Relaxed structures from a DFT study of the reaction O-SiMe3* + AlCl3 → O-AlCl2* + SiMe3Cl (inhibitor's displacement; following O-H* + SiMe3(NMe2) → O-SiMe3* + HNMe2; the grafted Si is bonded to one O of the surface) on α-cristobalite SiO2(101) with 4.9 single silanols per nm²

They can include metastable forms and reference structures, such as a clean host or a free molecule. Learned potentials proposed many of the starting structures, and made any amorphous part.

A slab (AlC3Cl3H24O64Si33), relaxed in r2SCAN+rVV10 with the first 40 atoms held:
128
Lattice="12.8567 0 0 -2.0524 12.6918 0 0 0 25" pbc="T T F"
H 7.08 2.814 6
H 3.353 5.987 6
H -0.375 9.16 6
H 8.755 12.333 6
H 1.73 0.184 6.474
H 10.859 3.357 6.474
H 7.132 6.53 6.474
H 3.405 9.703 6.474
O 5.86 1.102 7.332
O 2.133 4.275 7.332
O 11.262 7.448 7.332
O 7.535 10.621 7.332
Si 6.589 2.542 7.355
Si 2.862 5.715 7.355
Si -0.866 8.888 7.355
Si 8.264 12.061 7.355
Si 2.254 0.294 7.843
O 9.266 0.518 7.774
Si 11.383 3.467 7.843
O 5.539 3.691 7.774
Si 7.656 6.64 7.843
O 1.812 6.864 7.774
Si 3.929 9.813 7.843
O 10.942 10.037 7.774
O 0 2.816 7.898
O 9.129 5.989 7.898
O 5.402 9.162 7.898
O 1.675 12.335 7.898
Si 5.232 0.017 8.345
O 2.383 1.84 8.29
Si 1.505 3.19 8.345
O 11.512 5.013 8.29
Si 10.634 6.363 8.345
O 7.785 8.186 8.29
Si 6.907 9.536 8.345
O 4.058 11.358 8.29
O 7.806 2.577 8.414
O 4.078 5.75 8.414
O 0.351 8.923 8.414
O 9.48 12.096 8.414
Si 5.381 4.896 8.849
Si 9.104 1.718 8.85
O 10.409 2.672 8.865
O 6.682 5.85 8.865
Si 1.651 8.065 8.852
O 2.952 9.022 8.863
Si 10.775 11.238 8.853
O -0.773 12.19 8.865
O 5.254 0.622 9.847
O 1.507 3.81 9.838
O 10.672 7.012 9.817
O 6.944 10.183 9.818
O 8.881 1.143 10.339
O 1.472 7.479 10.345
O 10.547 10.677 10.35
O 5.212 4.332 10.358
O 9.273 5.285 11.205
O 5.493 8.5 11.204
Si 4.651 0.349 11.314
O 0.114 2.105 11.266
Si 0.863 3.537 11.293
Si 10.016 6.724 11.256
Si 6.284 9.914 11.259
O 1.759 11.664 11.312
O 8.964 7.897 11.602
O 5.265 11.111 11.614
O 3.638 1.561 11.697
O -0.144 4.729 11.692
Si 9.416 1.314 11.857
Si 5.741 4.559 11.873
Si 1.962 7.677 11.877
Si 11.056 10.816 11.88
O 10.88 0.654 11.996
O -0.328 10.173 12.017
O 7.198 3.923 12.11
O 3.441 7.073 12.104
O 9.567 2.873 12.254
O 5.841 6.116 12.269
O 2.06 9.237 12.275
O -1.671 12.364 12.34
O 5.803 0.366 12.441
Si 12.398 1.056 12.372
O 2.076 3.55 12.377
Si 8.757 4.262 12.359
O 11.177 6.754 12.375
Si 4.978 7.479 12.357
O 7.446 9.907 12.382
Si 1.188 10.592 12.389
Si 3.436 2.787 12.703
Si 8.747 9.022 12.749
O 8.385 0.553 12.835
O 4.684 3.776 12.829
Si -0.366 5.907 12.789
O 0.925 6.879 12.823
O 10.033 10.001 12.833
Si 5.092 12.211 12.797
O 12.54 1.825 13.784
O 8.981 4.966 13.81
O 5.174 8.198 13.807
O 1.307 11.236 13.862
O 3.255 2.075 14.24
H 9.864 4.881 14.198
H 6.067 8.158 14.181
O 8.392 8.301 14.164
H 4.905 10.527 14.247
O 4.937 11.491 14.234
H 3.393 1.111 14.25
O -0.738 5.317 14.25
H 8.733 7.411 14.308
H -0.045 1.416 14.613
H -0.037 4.878 14.75
H 1.377 8.162 14.904
H 2.978 8.88 15.101
H -1.14 9.803 15.131
Cl 2.278 4.825 15.379
Si 1.187 10.59 15.419
C 1.951 8.896 15.472
H -1.112 11.463 15.738
C -0.628 10.488 15.812
Al 2.857 2.857 15.91
H 3.11 11.954 16.134
H 1.974 8.552 16.51
C 2.113 11.747 16.529
Cl 1.261 1.628 16.597
H 3.651 0.003 16.692
H -0.786 10.12 16.829
Cl 4.618 2.752 17.034
H 2.237 11.292 17.516

A slab (AlC3Cl3H24O64Si33), relaxed in r2SCAN+rVV10 with the first 40 atoms held:
128
Lattice="12.8567 0 0 -2.0524 12.6918 0 0 0 25" pbc="T T F"
H 7.08 2.814 6
H 3.353 5.987 6
H -0.375 9.16 6
H 8.755 12.333 6
H 1.73 0.184 6.474
H 10.859 3.357 6.474
H 7.132 6.53 6.474
H 3.405 9.703 6.474
O 5.86 1.102 7.332
O 2.133 4.275 7.332
O 11.262 7.448 7.332
O 7.535 10.621 7.332
Si 6.589 2.542 7.355
Si 2.862 5.715 7.355
Si -0.866 8.888 7.355
Si 8.264 12.061 7.355
Si 2.254 0.294 7.843
O 9.266 0.518 7.774
Si 11.383 3.467 7.843
O 5.539 3.691 7.774
Si 7.656 6.64 7.843
O 1.812 6.864 7.774
Si 3.929 9.813 7.843
O 10.942 10.037 7.774
O 0 2.816 7.898
O 9.129 5.989 7.898
O 5.402 9.162 7.898
O 1.675 12.335 7.898
Si 5.232 0.017 8.345
O 2.383 1.84 8.29
Si 1.505 3.19 8.345
O 11.512 5.013 8.29
Si 10.634 6.363 8.345
O 7.785 8.186 8.29
Si 6.907 9.536 8.345
O 4.058 11.358 8.29
O 7.806 2.577 8.414
O 4.078 5.75 8.414
O 0.351 8.923 8.414
O 9.48 12.096 8.414
Si 9.101 1.717 8.847
Si 5.383 4.897 8.844
O 10.411 2.667 8.866
O 6.683 5.851 8.864
Si 1.649 8.066 8.855
O 2.953 9.02 8.864
Si 10.774 11.236 8.851
O -0.775 12.191 8.866
O 5.236 0.629 9.849
O 10.697 7.017 9.815
O 6.953 10.177 9.822
O 1.512 3.785 9.851
O 8.851 1.134 10.325
O 5.223 4.325 10.348
O 10.544 10.652 10.336
O 1.465 7.488 10.352
O 9.405 5.223 11.193
O 5.584 8.434 11.208
Si 4.696 0.303 11.333
Si 0.938 3.505 11.331
Si 10.091 6.686 11.268
Si 6.338 9.865 11.276
O 1.861 11.587 11.31
O 0.252 2.05 11.392
O 9.004 7.814 11.652
O 5.298 11.032 11.666
O 10.931 0.585 11.826
Si 9.467 1.259 11.816
O 3.643 1.459 11.8
Si 5.82 4.512 11.842
O -0.095 4.663 11.754
Si 11.103 10.762 11.849
Si 2.007 7.636 11.873
O -0.273 10.123 11.919
O 7.291 3.894 12.009
O 3.493 7.027 12.013
O 9.643 2.808 12.244
Si 8.842 4.203 12.326
O 5.885 6.055 12.294
Si 5.019 7.42 12.343
O 2.098 9.178 12.342
O -1.624 12.3 12.332
O 5.886 0.345 12.417
Si 12.4 0.965 12.378
O 2.185 3.571 12.381
O 11.267 6.732 12.372
O 7.52 9.865 12.376
Si 1.223 10.538 12.37
Si 3.516 2.757 12.723
O 8.476 0.487 12.823
O 4.826 3.656 12.794
Si -0.3 5.87 12.823
O 1.011 6.809 12.839
Si 8.807 8.973 12.768
O 10.109 9.932 12.819
Si 5.158 12.176 12.809
O 9.017 4.899 13.786
O 5.135 8.141 13.798
O 1.259 11.211 13.833
O 12.208 1.528 13.871
H 9.88 4.798 14.21
H 5.997 8.106 14.231
O 8.462 8.302 14.207
O 3.284 2.217 14.324
O -0.689 5.313 14.292
H 4.789 10.585 14.325
O 5.009 11.521 14.275
H 0.033 1.901 14.441
H 8.817 7.423 14.38
H 3.448 1.274 14.486
H 0.056 8.441 14.61
H -0.054 4.819 14.827
H -1.265 9.576 14.912
Cl 3.28 5.27 15.167
C -0.291 9.239 15.27
Si 0.94 10.629 15.376
H 2.982 9.247 15.523
H -0.613 12.514 15.74
Al 2.969 3.303 15.844
C 2.546 10.06 16.111
Cl 0.882 3.001 16.226
H 3.266 10.881 16.16
H -0.435 8.799 16.26
C 0.221 12.074 16.296
H 3.016 0.157 16.503
H 2.397 9.684 17.126
Cl 4.266 2.519 17.288
H -0.171 11.767 17.269

A slab (AlC3Cl3H24O64Si33), relaxed in r2SCAN+rVV10 with the first 40 atoms held:
128
Lattice="12.8567 0 0 -2.0524 12.6918 0 0 0 25" pbc="T T F"
H 7.08 2.814 6
H 3.353 5.987 6
H -0.375 9.16 6
H 8.755 12.333 6
H 1.73 0.184 6.474
H 10.859 3.357 6.474
H 7.132 6.53 6.474
H 3.405 9.703 6.474
O 5.86 1.102 7.332
O 2.133 4.275 7.332
O 11.262 7.448 7.332
O 7.535 10.621 7.332
Si 6.589 2.542 7.355
Si 2.862 5.715 7.355
Si -0.866 8.888 7.355
Si 8.264 12.061 7.355
Si 2.254 0.294 7.843
O 9.266 0.518 7.774
Si 11.383 3.467 7.843
O 5.539 3.691 7.774
Si 7.656 6.64 7.843
O 1.812 6.864 7.774
Si 3.929 9.813 7.843
O 10.942 10.037 7.774
O 0 2.816 7.898
O 9.129 5.989 7.898
O 5.402 9.162 7.898
O 1.675 12.335 7.898
Si 5.232 0.017 8.345
O 2.383 1.84 8.29
Si 1.505 3.19 8.345
O 11.512 5.013 8.29
Si 10.634 6.363 8.345
O 7.785 8.186 8.29
Si 6.907 9.536 8.345
O 4.058 11.358 8.29
O 7.806 2.577 8.414
O 4.078 5.75 8.414
O 0.351 8.923 8.414
O 9.48 12.096 8.414
Si 5.381 4.896 8.849
Si 1.647 8.065 8.849
Si 10.777 11.239 8.849
Si 9.105 1.718 8.851
O 10.408 2.672 8.864
O 6.681 5.85 8.866
O 2.953 9.017 8.865
O -0.773 12.191 8.864
O 5.26 0.629 9.845
O 1.52 3.819 9.833
O 10.671 7.015 9.816
O 6.952 10.145 9.838
O 8.893 1.139 10.341
O 1.427 7.479 10.336
O 10.552 10.672 10.339
O 5.211 4.325 10.354
O 0.144 2.091 11.238
O 9.295 5.275 11.201
Si 4.687 0.319 11.319
Si 0.888 3.524 11.288
Si 10.035 6.715 11.263
O 5.52 8.492 11.29
Si 6.341 9.89 11.307
O 1.851 11.604 11.3
O 8.985 7.878 11.64
O 3.633 1.489 11.73
O -0.125 4.7 11.706
O 5.334 11.099 11.658
Si 9.451 1.308 11.852
Si 5.752 4.522 11.868
Si 1.964 7.635 11.852
O -0.281 10.162 11.95
Si 11.102 10.812 11.854
O 10.915 0.643 11.979
O 3.437 6.986 11.978
O 7.218 3.9 12.076
O 9.6 2.868 12.248
Si 12.437 1.043 12.345
Si 8.772 4.248 12.346
O 5.824 6.069 12.312
O 2.089 9.184 12.291
O -1.618 12.361 12.31
O 5.852 0.372 12.431
O 2.106 3.523 12.365
O 11.208 6.731 12.369
Si 4.945 7.425 12.355
O 7.506 9.876 12.424
Si 1.231 10.551 12.367
Si 3.451 2.741 12.706
O 8.434 0.552 12.847
O 4.717 3.707 12.82
Si -0.347 5.882 12.798
O 0.952 6.843 12.83
Si 8.826 9.009 12.797
O 10.092 10.017 12.824
Si 5.133 12.218 12.813
O -0.261 1.819 13.753
O 8.959 4.949 13.803
O 5.065 8.147 13.809
O 1.305 11.215 13.834
H 9.839 4.894 14.201
H 3.385 1.108 14.298
O 3.258 2.072 14.261
O -0.72 5.299 14.262
H 8.648 7.368 14.296
O 8.675 8.329 14.253
O 4.904 11.534 14.259
H 5.208 10.628 14.376
H -0.071 1.399 14.597
H 4.933 7.608 14.593
H -0.018 4.866 14.764
H 1.426 8.184 14.98
H 2.986 9.006 15.109
H -1.163 9.793 15.162
Cl 2.383 4.895 15.31
Si 1.162 10.629 15.406
C 1.974 8.96 15.518
H -1.142 11.493 15.645
C -0.653 10.527 15.791
Al 2.894 2.921 15.906
H 3.043 12.076 16.078
C 2.053 11.849 16.48
H 3.554 0.09 16.608
Cl 1.251 1.791 16.643
H 2.042 8.652 16.565
H -0.813 10.237 16.833
Cl 4.656 2.812 17.028
H 2.19 11.442 17.485

A slab (AlC3Cl3H24O64Si33), relaxed in r2SCAN+rVV10 with the first 40 atoms held:
128
Lattice="12.8567 0 0 -2.0524 12.6918 0 0 0 25" pbc="T T F"
H 7.08 2.814 6
H 3.353 5.987 6
H -0.375 9.16 6
H 8.755 12.333 6
H 1.73 0.184 6.474
H 10.859 3.357 6.474
H 7.132 6.53 6.474
H 3.405 9.703 6.474
O 5.86 1.102 7.332
O 2.133 4.275 7.332
O 11.262 7.448 7.332
O 7.535 10.621 7.332
Si 6.589 2.542 7.355
Si 2.862 5.715 7.355
Si -0.866 8.888 7.355
Si 8.264 12.061 7.355
Si 2.254 0.294 7.843
O 9.266 0.518 7.774
Si 11.383 3.467 7.843
O 5.539 3.691 7.774
Si 7.656 6.64 7.843
O 1.812 6.864 7.774
Si 3.929 9.813 7.843
O 10.942 10.037 7.774
O 0 2.816 7.898
O 9.129 5.989 7.898
O 5.402 9.162 7.898
O 1.675 12.335 7.898
Si 5.232 0.017 8.345
O 2.383 1.84 8.29
Si 1.505 3.19 8.345
O 11.512 5.013 8.29
Si 10.634 6.363 8.345
O 7.785 8.186 8.29
Si 6.907 9.536 8.345
O 4.058 11.358 8.29
O 7.806 2.577 8.414
O 4.078 5.75 8.414
O 0.351 8.923 8.414
O 9.48 12.096 8.414
Si 9.104 1.718 8.85
Si 5.381 4.895 8.849
O 10.408 2.672 8.865
O 6.682 5.849 8.864
Si 1.65 8.065 8.852
O 2.952 9.022 8.863
Si 10.775 11.238 8.852
O -0.774 12.19 8.865
O 5.253 0.625 9.846
O 1.509 3.814 9.837
O 10.669 7.008 9.82
O 6.945 10.183 9.819
O 8.885 1.135 10.336
O 1.47 7.479 10.344
O 10.548 10.673 10.347
O 5.21 4.33 10.356
O 9.28 5.281 11.217
O 5.515 8.488 11.208
Si 4.66 0.343 11.317
O 0.126 2.101 11.261
Si 0.871 3.535 11.293
Si 10.024 6.718 11.265
Si 6.294 9.907 11.263
O 1.781 11.652 11.311
O 8.976 7.892 11.622
O 5.268 11.097 11.623
O 3.639 1.545 11.711
O -0.139 4.721 11.698
Si 9.429 1.302 11.852
Si 5.749 4.547 11.87
Si 1.972 7.669 11.872
Si 11.071 10.811 11.871
O 10.895 0.643 11.988
O -0.314 10.165 11.998
O 7.205 3.906 12.092
O 3.452 7.061 12.081
O 9.579 2.861 12.247
O 5.852 6.102 12.273
O 2.074 9.226 12.28
O -1.652 12.36 12.33
O 5.819 0.366 12.437
Si 12.413 1.049 12.363
O 2.087 3.548 12.373
Si 8.762 4.246 12.359
O 11.19 6.746 12.382
Si 4.986 7.465 12.354
O 7.461 9.909 12.381
Si 1.2 10.581 12.384
Si 3.443 2.781 12.707
O 8.403 0.54 12.833
O 4.696 3.762 12.828
Si -0.353 5.901 12.796
O 0.94 6.87 12.821
Si 8.761 9.028 12.757
O 10.052 10.002 12.833
Si 5.103 12.205 12.799
O -0.293 1.819 13.774
O 8.973 4.928 13.82
O 5.162 8.181 13.808
O 1.304 11.229 13.856
O 3.255 2.084 14.25
H 9.844 4.821 14.224
H 6.044 8.134 14.201
O 8.402 8.335 14.184
O 4.945 11.495 14.24
H 3.389 1.12 14.271
O -0.707 5.316 14.262
H 4.891 10.533 14.257
H 8.802 7.483 14.384
H -0.082 1.398 14.613
H 0.011 4.908 14.765
H 1.314 8.171 14.927
H 2.929 8.857 15.113
H -1.18 9.89 15.134
Cl 2.327 4.861 15.36
Si 1.173 10.605 15.419
C 1.904 8.897 15.489
C -0.641 10.549 15.821
H -1.095 11.541 15.764
Al 2.878 2.891 15.914
H 3.128 11.932 16.123
H 1.924 8.561 16.53
C 2.12 11.765 16.509
H 3.684 0.041 16.63
Cl 1.27 1.697 16.632
H -0.803 10.174 16.834
Cl 4.648 2.774 17.023
H 2.214 11.345 17.514

A slab (C3H24O64Si33), relaxed in r2SCAN+rVV10 with the first 40 atoms held:
124
Lattice="12.8567 0 0 -2.0524 12.6918 0 0 0 25" pbc="T T F"
H 7.08 2.814 6
H 3.353 5.987 6
H -0.375 9.16 6
H 8.755 12.333 6
H 1.73 0.184 6.474
H 10.859 3.357 6.474
H 7.132 6.53 6.474
H 3.405 9.703 6.474
O 5.86 1.102 7.332
O 2.133 4.275 7.332
O 11.262 7.448 7.332
O 7.535 10.621 7.332
Si 6.589 2.542 7.355
Si 2.862 5.715 7.355
Si -0.866 8.888 7.355
Si 8.264 12.061 7.355
Si 2.254 0.294 7.843
O 9.266 0.518 7.774
Si 11.383 3.467 7.843
O 5.539 3.691 7.774
Si 7.656 6.64 7.843
O 1.812 6.864 7.774
Si 3.929 9.813 7.843
O 10.942 10.037 7.774
O 0 2.816 7.898
O 9.129 5.989 7.898
O 5.402 9.162 7.898
O 1.675 12.335 7.898
Si 5.232 0.017 8.345
O 2.383 1.84 8.29
Si 1.505 3.19 8.345
O 11.512 5.013 8.29
Si 10.634 6.363 8.345
O 7.785 8.186 8.29
Si 6.907 9.536 8.345
O 4.058 11.358 8.29
O 7.806 2.577 8.414
O 4.078 5.75 8.414
O 0.351 8.923 8.414
O 9.48 12.096 8.414
Si 10.775 11.238 8.848
Si 9.108 1.72 8.853
O 10.408 2.677 8.863
Si 5.378 4.893 8.854
O 6.68 5.848 8.863
Si 1.649 8.065 8.854
O 2.953 9.02 8.865
O -0.774 12.188 8.866
O 5.25 0.62 9.844
O 1.531 3.833 9.822
O 10.669 7.012 9.819
O 6.927 10.178 9.823
O 10.527 10.664 10.335
O 8.941 1.151 10.354
O 5.194 4.328 10.358
O 1.45 7.496 10.354
O 0.132 2.127 11.241
O 9.21 5.338 11.212
O 5.467 8.522 11.239
Si 4.618 0.392 11.311
Si 0.876 3.565 11.266
Si 9.994 6.754 11.255
Si 6.262 9.935 11.268
O 1.752 11.684 11.33
O 3.615 1.62 11.637
O -0.167 4.748 11.612
O 8.971 7.952 11.595
O 5.256 11.148 11.614
Si 9.424 1.371 11.886
Si 5.678 4.543 11.891
Si 1.925 7.684 11.891
Si 11.048 10.833 11.855
O -0.344 10.178 11.991
O 10.896 0.76 12.139
O 7.151 3.933 12.132
O 3.402 7.08 12.115
O 9.54 2.939 12.257
O 5.789 6.109 12.269
O 2.023 9.239 12.316
O -1.656 12.388 12.269
O 5.781 0.407 12.432
Si 12.451 1.095 12.379
O 2.043 3.61 12.386
Si 8.698 4.31 12.363
O 11.154 6.761 12.384
Si 4.942 7.48 12.369
O 7.427 9.935 12.389
Si 1.164 10.609 12.388
Si -0.393 5.885 12.745
Si 8.739 9.066 12.749
O 8.367 0.608 12.832
Si 3.367 2.759 12.759
O 4.633 3.761 12.847
O 0.887 6.871 12.833
O 10.014 10.06 12.834
Si 5.077 12.262 12.784
O -0.158 1.775 13.841
O 8.924 5.016 13.817
O 5.113 8.173 13.835
O 1.25 11.248 13.864
H 0.761 1.777 14.145
O 2.995 2.072 14.19
H 9.826 4.966 14.165
O -0.753 5.182 14.171
H 6.011 8.204 14.19
O 8.406 8.336 14.164
O 4.957 11.558 14.234
H -0.369 4.317 14.35
H 8.721 7.432 14.281
H 4.749 10.618 14.255
H 3.464 1.269 14.436
H -0.208 8.626 14.694
H -1.351 9.926 15.037
H 2.888 9.074 15.311
C -0.421 9.46 15.369
Si 0.993 10.668 15.411
C 2.551 9.848 16.006
H 1.767 0 16.06
H 3.356 10.575 16.127
H -0.594 9.039 16.363
H 3.474 0.162 16.508
C 0.583 12.156 16.451
H 2.388 9.369 16.975
H 0.348 11.858 17.475

A slab (C3H24O64Si33), relaxed in r2SCAN+rVV10 with the first 40 atoms held:
124
Lattice="12.8567 0 0 -2.0524 12.6918 0 0 0 25" pbc="T T F"
H 7.08 2.814 6
H 3.353 5.987 6
H -0.375 9.16 6
H 8.755 12.333 6
H 1.73 0.184 6.474
H 10.859 3.357 6.474
H 7.132 6.53 6.474
H 3.405 9.703 6.474
O 5.86 1.102 7.332
O 2.133 4.275 7.332
O 11.262 7.448 7.332
O 7.535 10.621 7.332
Si 6.589 2.542 7.355
Si 2.862 5.715 7.355
Si -0.866 8.888 7.355
Si 8.264 12.061 7.355
Si 2.254 0.294 7.843
O 9.266 0.518 7.774
Si 11.383 3.467 7.843
O 5.539 3.691 7.774
Si 7.656 6.64 7.843
O 1.812 6.864 7.774
Si 3.929 9.813 7.843
O 10.942 10.037 7.774
O 0 2.816 7.898
O 9.129 5.989 7.898
O 5.402 9.162 7.898
O 1.675 12.335 7.898
Si 5.232 0.017 8.345
O 2.383 1.84 8.29
Si 1.505 3.19 8.345
O 11.512 5.013 8.29
Si 10.634 6.363 8.345
O 7.785 8.186 8.29
Si 6.907 9.536 8.345
O 4.058 11.358 8.29
O 7.806 2.577 8.414
O 4.078 5.75 8.414
O 0.351 8.923 8.414
O 9.48 12.096 8.414
Si 9.102 1.719 8.848
O 10.409 2.67 8.865
Si 5.381 4.894 8.851
O 6.681 5.85 8.862
Si 1.65 8.065 8.853
O 2.953 9.02 8.864
Si 10.775 11.238 8.852
O -0.774 12.189 8.866
O 5.258 0.627 9.841
O 1.536 3.794 9.843
O 10.676 7.01 9.82
O 6.939 10.182 9.821
O 8.869 1.148 10.337
O 10.536 10.678 10.348
O 5.211 4.333 10.355
O 1.459 7.486 10.351
O 9.273 5.289 11.208
O 5.48 8.507 11.212
Si 4.618 0.396 11.304
O 0.115 2.132 11.308
Si 0.906 3.547 11.305
Si 10.018 6.725 11.258
Si 6.273 9.919 11.26
O 1.74 11.694 11.29
O 3.637 1.631 11.646
O -0.117 4.755 11.633
O 8.967 7.899 11.604
O 5.257 11.119 11.613
Si 9.396 1.324 11.854
Si 5.709 4.55 11.881
Si 1.944 7.694 11.882
Si 11.044 10.824 11.877
O 10.861 0.663 11.991
O -0.339 10.189 12.015
O 7.182 3.934 12.117
O 3.419 7.085 12.112
O 9.551 2.881 12.261
O 5.821 6.117 12.265
O 2.045 9.256 12.272
O -1.7 12.371 12.344
O 5.78 0.381 12.431
Si 12.378 1.065 12.368
O 2.065 3.576 12.431
Si 8.736 4.271 12.357
O 11.177 6.754 12.386
Si 4.96 7.479 12.357
O 7.437 9.906 12.383
Si 1.181 10.621 12.366
Si 8.741 9.025 12.747
O 8.366 0.566 12.835
Si 3.414 2.756 12.793
O 4.664 3.783 12.836
Si -0.359 5.896 12.756
O 0.907 6.899 12.841
O 10.023 10.009 12.836
Si 5.066 12.228 12.784
O 12.493 1.802 13.818
O 8.969 4.976 13.812
O 5.145 8.193 13.815
O 1.312 11.272 13.827
H 9.877 4.94 14.147
O 3.183 2.087 14.249
O -0.712 5.199 14.186
H 6.046 8.192 14.167
O 8.398 8.302 14.165
H 4.825 10.553 14.228
O 4.922 11.511 14.228
H 8.695 7.391 14.274
H -0.276 4.362 14.382
H 3.782 1.38 14.504
H 12.497 1.252 14.604
H 1.175 8.413 15.134
H -1.31 10.253 15.175
H 2.786 9.067 15.422
Si 1.086 10.872 15.424
H -1.105 11.975 15.512
C 1.735 9.154 15.711
C -0.742 10.975 15.767
H 3.035 12.257 16.029
H 3.573 0.412 16.424
C 2.022 12.133 16.421
H 1.657 8.878 16.765
H -0.968 10.796 16.82
H 2.108 11.819 17.464

A slab (AlCl2H15O64Si32), relaxed in r2SCAN+rVV10 with the first 40 atoms held:
114
Lattice="12.8567 0 0 -2.0524 12.6918 0 0 0 25" pbc="T T F"
H 7.08 2.814 6
H 3.353 5.987 6
H -0.375 9.16 6
H 8.755 12.333 6
H 1.73 0.184 6.474
H 10.859 3.357 6.474
H 7.132 6.53 6.474
H 3.405 9.703 6.474
O 5.86 1.102 7.332
O 2.133 4.275 7.332
O 11.262 7.448 7.332
O 7.535 10.621 7.332
Si 6.589 2.542 7.355
Si 2.862 5.715 7.355
Si -0.866 8.888 7.355
Si 8.264 12.061 7.355
Si 2.254 0.294 7.843
O 9.266 0.518 7.774
Si 11.383 3.467 7.843
O 5.539 3.691 7.774
Si 7.656 6.64 7.843
O 1.812 6.864 7.774
Si 3.929 9.813 7.843
O 10.942 10.037 7.774
O 0 2.816 7.898
O 9.129 5.989 7.898
O 5.402 9.162 7.898
O 1.675 12.335 7.898
Si 5.232 0.017 8.345
O 2.383 1.84 8.29
Si 1.505 3.19 8.345
O 11.512 5.013 8.29
Si 10.634 6.363 8.345
O 7.785 8.186 8.29
Si 6.907 9.536 8.345
O 4.058 11.358 8.29
O 7.806 2.577 8.414
O 4.078 5.75 8.414
O 0.351 8.923 8.414
O 9.48 12.096 8.414
Si 10.775 11.235 8.848
Si 9.107 1.719 8.855
O 10.409 2.675 8.863
Si 5.375 4.892 8.86
O 6.681 5.842 8.867
Si 1.65 8.071 8.859
O 2.959 9.017 8.861
O -0.778 12.192 8.866
O 5.308 0.66 9.82
O 1.493 3.823 9.831
O 10.667 6.988 9.828
O 6.942 10.157 9.829
O 10.536 10.641 10.327
O 8.936 1.151 10.358
O 5.154 4.345 10.373
O 1.448 7.567 10.379
O 1.796 11.621 11.139
Si 4.633 0.336 11.24
O 0.042 2.199 11.311
Si 0.835 3.611 11.285
O 9.189 5.353 11.269
Si 10.001 6.758 11.273
O 5.53 8.473 11.282
Si 6.296 9.903 11.279
O 3.587 1.537 11.559
O 8.989 7.975 11.583
O 5.271 11.107 11.597
O -0.131 4.834 11.66
Si 11.067 10.826 11.843
Si 9.391 1.353 11.901
Si 5.652 4.5 11.91
Si 1.932 7.77 11.916
O -0.31 10.216 11.983
O 7.131 3.901 12.087
O 3.401 7.128 12.095
O 10.861 0.732 12.169
O -1.674 12.399 12.209
O 9.5 2.915 12.295
Si 1.194 10.693 12.344
O 5.749 0.352 12.408
Si 12.417 1.085 12.38
O 2.057 3.574 12.357
Si 8.672 4.295 12.387
O 5.712 6.042 12.384
O 11.148 6.771 12.406
Si 4.943 7.465 12.417
O 2.053 9.318 12.382
O 7.459 9.944 12.4
Si 3.353 2.684 12.649
O 8.332 0.564 12.827
O 4.641 3.616 12.85
Si -0.362 5.968 12.813
Si 8.774 9.072 12.759
O 10.058 10.051 12.84
Si 5.047 12.208 12.763
O 0.897 6.971 12.857
O 1.28 11.564 13.68
O -0.045 1.724 13.837
O 8.94 4.895 13.872
O 5.22 8.108 13.885
O 2.872 1.825 14.046
H 8.731 5.819 14.057
H 4.927 9.013 14.056
O 4.881 11.367 14.137
H 1.911 2.011 14.183
O 8.538 8.288 14.165
O -0.512 5.31 14.278
H 11.487 4.937 14.504
H 7.637 8.331 14.505
H -0.092 1.137 14.606
Al 3.208 0.117 14.836
H 4.376 11.787 14.851
Cl 4.991 0.443 15.941
Cl -0.599 12.655 16.03
